Relaxed point defects in ThW2Al20 (Fd-3m)

Each is one defect in a periodic cell, named by the atoms that it adds and removes. Nearby atoms may have rearranged, and its site needn't be the most stable one. Unless it was free, the lattice is the bulk crystal's, which may come from another functional.

One interstitial O atom (Al40OTh2W4), relaxed in r2SCAN with the lattice free:
47
Lattice="7.305 -7.2842 0.0035 0.008 -7.2798 7.3006 -7.3006 -7.2798 -0.008" pbc="T T T"
Al -1.799 -9.127 0.179
Al 0.937 -9.846 0.749
Al -4.485 -8.372 0.811
Al -2.534 -6.4 0.795
Al -1.076 -11.751 0.873
Al 4.551 -8.125 1.068
Al -0.86 -2.813 1.086
Al -3.456 -12.755 1.781
Th 1.853 -12.756 1.782
Al -5.464 -10.769 1.79
Al 1.878 -7.451 1.756
Al -0.152 -5.487 1.807
Al -2.877 -10.055 2.496
Al -0.962 -8.076 2.502
Al 0.887 -15.674 2.748
Al -1.076 -13.735 2.746
Al 2.885 -9.846 2.698
Al 4.778 -11.806 2.773
Al 5.501 -9.106 3.446
Al -0.009 -11.073 3.643
Al -3.644 -7.3 3.6
W 3.665 -7.301 3.622
W 0.017 -3.643 3.617
O -0.061 -9.2 3.696
Al -5.473 -12.767 3.779
Al -2.752 -12.017 4.444
Al -4.752 -10.093 4.487
Al -0.844 -6.16 4.479
Al 1.133 -8.076 4.596
Al 0.889 -13.735 4.711
Al 2.762 -11.751 4.71
Al 0.196 -16.386 5.435
Al -1.799 -14.395 5.433
Al 3.456 -9.127 5.433
Al 5.493 -11.102 5.45
Th -1.865 -9.093 5.5
Al 0.87 -19.086 6.157
Al -4.461 -13.679 6.16
Al 2.575 -15.405 6.385
Al 4.533 -13.457 6.411
Al -0.809 -12.017 6.387
Al 1.138 -10.055 6.511
Al 1.853 -12.755 7.091
Al -3.602 -11.013 7.237
W 0.021 -14.581 7.27
W 3.679 -10.933 7.264
Al 0.035 -7.3 7.279
